Relaxed structures: P6/mmm ThNi2(10-10) on P63/mmc MnAs(10-10)

4 cells of ThNi2(10-10) on 3 of MnAs(10-10), with [0001] along [1-210]; the film is strained by +4.9% and −0.6% in the plane and −4.1% along its normal. The learned potential PET-MAD placed the film on the substrate, for up to three pairs of terminations. DFT then relaxed up to 6 Å on each side of the interface, with the rest of the substrate held and the rest of the film rigid, and the same atoms of each slab alone.

The interface (24 As, 24 Mn, 32 Ni and 16 Th atoms), relaxed in r2SCAN+rVV10:
96
Lattice="3.736 0 0 0 17.0574 0 0 0 38.4" pbc="T T F"
As 0 1.421 7.003
As 0 7.107 7.003
As 0 12.793 7.003
Mn 1.868 0 8.081
Mn 1.868 2.843 8.081
Mn 1.868 5.686 8.081
Mn 1.868 8.529 8.081
Mn 1.868 11.372 8.081
Mn 1.868 14.215 8.081
As 0 4.264 9.16
As 0 9.95 9.16
As 0 15.636 9.16
As 1.868 1.421 10.238
As 1.868 7.107 10.238
As 1.868 12.793 10.238
Mn 0 0 11.317
Mn 0 2.843 11.317
Mn 0 5.686 11.317
Mn 0 8.529 11.317
Mn 0 11.372 11.317
Mn 0 14.215 11.317
As 1.868 4.264 12.395
As 1.868 9.95 12.395
As 1.868 15.636 12.395
As 0 1.421 13.474
As 0 7.107 13.474
As 0 12.793 13.474
Mn 1.868 2.846 14.546
Mn 1.868 5.679 14.505
Mn 1.868 8.518 14.544
Mn 1.868 11.406 14.543
Mn 1.868 17.034 14.54
Mn 1.868 14.234 14.584
As 0 9.991 15.496
As 0 4.332 15.599
As 0 15.594 15.72
As 1.869 1.383 16.654
As 1.869 6.983 16.686
As 1.869 12.881 16.742
Mn 0.001 2.824 17.54
Mn 0.001 8.51 17.468
Mn 0.001 11.364 17.598
Mn 0.001 0.03 17.757
Mn 0.001 5.646 17.983
Mn 0.002 14.112 18.44
As 1.869 9.936 18.718
As 1.868 3.869 18.908
Ni 1.869 7.553 18.971
Ni 1.87 12.344 19.026
As 1.87 15.968 19.052
Ni 0.007 1.712 19.697
Ni 0.002 9.053 19.965
Ni 0.001 4.068 20.232
Ni 0.002 6.734 20.23
Ni 0.002 16.385 20.334
Ni 0.002 12.152 20.421
Th 1.873 1.431 21.545
Th 1.87 14.14 21.527
Th 1.87 5.628 21.719
Th 1.87 10.059 21.759
Ni 0.002 7.906 22.375
Ni 0.003 3.583 22.715
Ni 0.003 16.328 22.732
Ni 0.003 12.119 22.806
Ni 0.003 1.439 23.807
Ni 0.003 5.841 23.826
Ni 0.002 14.256 23.846
Ni 0.003 9.892 23.864
Th 1.87 3.593 25
Th 1.87 7.857 25
Th 1.87 12.121 25
Th 1.87 16.386 25
Ni 0.001 1.462 26.169
Ni 0.001 5.726 26.169
Ni 0.001 9.991 26.169
Ni 0.001 14.255 26.169
Ni 3.734 3.594 27.178
Ni 3.734 7.858 27.178
Ni 3.734 12.122 27.178
Ni 3.734 16.387 27.178
Th 1.867 1.458 28.323
Th 1.867 5.722 28.323
Th 1.867 9.987 28.323
Th 1.867 14.251 28.323
Ni 0.002 3.587 29.522
Ni 0.002 7.851 29.522
Ni 0.002 12.116 29.522
Ni 0.002 16.38 29.522
Ni 0.004 1.454 30.784
Ni 0.004 5.719 30.784
Ni 0.004 9.983 30.784
Ni 0.004 14.247 30.784
Th 1.876 3.595 31.47
Th 1.876 7.86 31.47
Th 1.876 12.124 31.47
Th 1.876 16.388 31.47

The strained slab of P6/mmm ThNi2(10-10) alone (32 Ni and 16 Th atoms), relaxed in r2SCAN+rVV10:
48
Lattice="3.736 0 0 0 17.0574 0 0 0 25.6" pbc="T T F"
Ni 1.883 11.181 6.838
Ni 0.014 1.645 7.033
Ni 0.014 6.628 7.25
Ni 0.014 9.561 7.229
Ni 1.882 8.079 7.518
Ni 0.014 3.955 7.752
Ni 0.015 12.178 7.859
Ni 0.014 16.424 7.865
Th 1.882 14.219 8.645
Th 1.882 1.558 8.874
Th 1.882 5.69 8.961
Th 1.882 10.165 9.156
Ni 0.014 7.937 9.283
Ni 0.014 3.698 10.116
Ni 0.014 16.45 10.104
Ni 0.015 12.2 10.21
Ni 0.014 1.534 11.12
Ni 0.014 6.052 11.05
Ni 0.014 9.783 11.135
Ni 0.015 14.36 11.077
Th 1.881 3.656 12.28
Th 1.881 7.92 12.28
Th 1.881 12.184 12.28
Th 1.881 16.449 12.28
Ni 0.013 1.525 13.449
Ni 0.013 5.789 13.449
Ni 0.013 10.054 13.449
Ni 0.013 14.318 13.449
Ni 0.009 3.656 14.458
Ni 0.009 7.921 14.458
Ni 0.009 12.185 14.458
Ni 0.009 16.45 14.458
Th 1.879 1.521 15.603
Th 1.879 5.785 15.603
Th 1.879 10.05 15.603
Th 1.879 14.314 15.603
Ni 0.013 3.65 16.802
Ni 0.013 7.914 16.802
Ni 0.013 12.178 16.802
Ni 0.013 16.443 16.802
Ni 0.016 1.517 18.064
Ni 0.016 5.781 18.064
Ni 0.016 10.046 18.064
Ni 0.016 14.31 18.064
Th 1.888 3.658 18.75
Th 1.888 7.923 18.75
Th 1.888 12.187 18.75
Th 1.888 16.451 18.75

The interface (24 As, 24 Mn, 32 Ni and 16 Th atoms), relaxed in r2SCAN+rVV10:
96
Lattice="3.736 0 0 0 17.0574 0 0 0 38.4" pbc="T T F"
As 0 1.421 6.679
As 0 7.107 6.679
As 0 12.793 6.679
Mn 1.868 0 7.757
Mn 1.868 2.843 7.757
Mn 1.868 5.686 7.757
Mn 1.868 8.529 7.757
Mn 1.868 11.372 7.757
Mn 1.868 14.215 7.757
As 0 4.264 8.836
As 0 9.95 8.836
As 0 15.636 8.836
As 1.868 1.421 9.914
As 1.868 7.107 9.914
As 1.868 12.793 9.914
Mn 0 0 10.992
Mn 0 2.843 10.992
Mn 0 5.686 10.992
Mn 0 8.529 10.992
Mn 0 11.372 10.992
Mn 0 14.215 10.992
As 1.868 4.264 12.071
As 1.868 9.95 12.071
As 1.868 15.636 12.071
As 0 1.421 13.15
As 0 7.107 13.15
As 0 12.793 13.15
Mn 1.868 2.862 14.171
Mn 1.868 5.716 14.25
Mn 1.868 8.511 14.247
Mn 1.868 14.222 14.215
Mn 1.868 17.044 14.221
Mn 1.868 11.353 14.253
As 0 4.288 15.21
As 0 9.89 15.327
As 0 15.586 15.31
As 1.867 1.483 16.302
As 1.867 12.861 16.34
As 1.868 7.1 16.517
Mn 3.735 0.121 17.209
Mn 3.735 2.837 17.261
Mn 3.736 5.612 17.414
Mn 3.735 11.338 17.38
Mn 0.001 8.529 17.569
Mn 3.735 14.293 17.838
As 1.867 4.1 18.387
As 1.867 16.266 18.49
Ni 1.866 12.491 18.613
Ni 1.867 1.658 18.906
Ni 1.867 6.475 19.008
As 1.866 10.124 19.005
Ni 1.866 14.488 19.885
Th 3.735 3.858 20.712
Th 3.733 8.056 20.706
Th 3.733 12.374 20.734
Th 3.735 16.857 20.803
Ni 1.867 1.862 21.537
Ni 1.866 6.004 21.509
Ni 1.865 10.163 21.489
Ni 1.865 14.619 22.173
Ni 1.865 3.967 22.897
Ni 1.864 8.104 22.892
Ni 1.864 12.265 22.855
Ni 1.865 16.872 22.95
Th 3.733 1.803 24.038
Th 3.732 6.018 24.003
Th 3.732 10.231 23.985
Th 3.732 14.501 24.121
Ni 1.864 3.847 25.243
Ni 1.864 8.111 25.243
Ni 1.864 12.376 25.243
Ni 1.864 16.64 25.243
Ni 1.865 1.714 26.282
Ni 1.865 5.979 26.282
Ni 1.865 10.243 26.282
Ni 1.865 14.507 26.282
Th 3.734 3.843 27.408
Th 3.734 8.108 27.408
Th 3.734 12.372 27.408
Th 3.734 16.636 27.408
Ni 1.868 1.712 28.626
Ni 1.868 5.977 28.626
Ni 1.868 10.241 28.626
Ni 1.868 14.505 28.626
Ni 1.873 3.843 29.602
Ni 1.873 8.107 29.602
Ni 1.873 12.372 29.602
Ni 1.873 16.636 29.602
Th 0.007 1.701 30.823
Th 0.007 5.965 30.823
Th 0.007 10.23 30.823
Th 0.007 14.494 30.823
Ni 1.866 3.823 31.837
Ni 1.866 8.088 31.837
Ni 1.866 12.352 31.837
Ni 1.866 16.616 31.837

The strained slab of P6/mmm ThNi2(10-10) alone (32 Ni and 16 Th atoms), relaxed in r2SCAN+rVV10:
48
Lattice="3.736 0 0 0 17.0574 0 0 0 25.6" pbc="T T F"
Ni 1.85 1.142 6.711
Ni 1.856 5.401 6.705
Ni 1.855 9.668 6.709
Ni 1.847 13.942 6.722
Th 3.723 3.66 7.72
Th 3.724 7.925 7.721
Th 3.722 12.191 7.729
Th 3.721 16.454 7.727
Ni 1.855 1.731 8.886
Ni 1.857 5.991 8.88
Ni 1.856 10.252 8.885
Ni 1.857 14.521 8.899
Ni 1.856 3.857 9.936
Ni 1.856 8.114 9.936
Ni 1.858 12.377 9.938
Ni 1.856 16.652 9.938
Th 3.724 1.734 11.105
Th 3.724 5.996 11.103
Th 3.725 10.257 11.105
Th 3.725 14.525 11.11
Ni 1.856 3.893 12.293
Ni 1.856 8.158 12.293
Ni 1.856 12.422 12.293
Ni 1.856 16.686 12.293
Ni 1.857 1.761 13.331
Ni 1.857 6.025 13.331
Ni 1.857 10.29 13.331
Ni 1.857 14.554 13.331
Th 3.726 3.89 14.457
Th 3.726 8.154 14.457
Th 3.726 12.419 14.457
Th 3.726 16.683 14.457
Ni 1.86 1.759 15.675
Ni 1.86 6.023 15.675
Ni 1.86 10.287 15.675
Ni 1.86 14.552 15.675
Ni 1.866 3.889 16.651
Ni 1.866 8.154 16.651
Ni 1.866 12.418 16.651
Ni 1.866 16.683 16.651
Th 3.736 1.747 17.873
Th 3.736 6.012 17.873
Th 3.736 10.276 17.873
Th 3.736 14.54 17.873
Ni 1.859 3.87 18.886
Ni 1.859 8.134 18.886
Ni 1.859 12.398 18.886
Ni 1.859 16.663 18.886
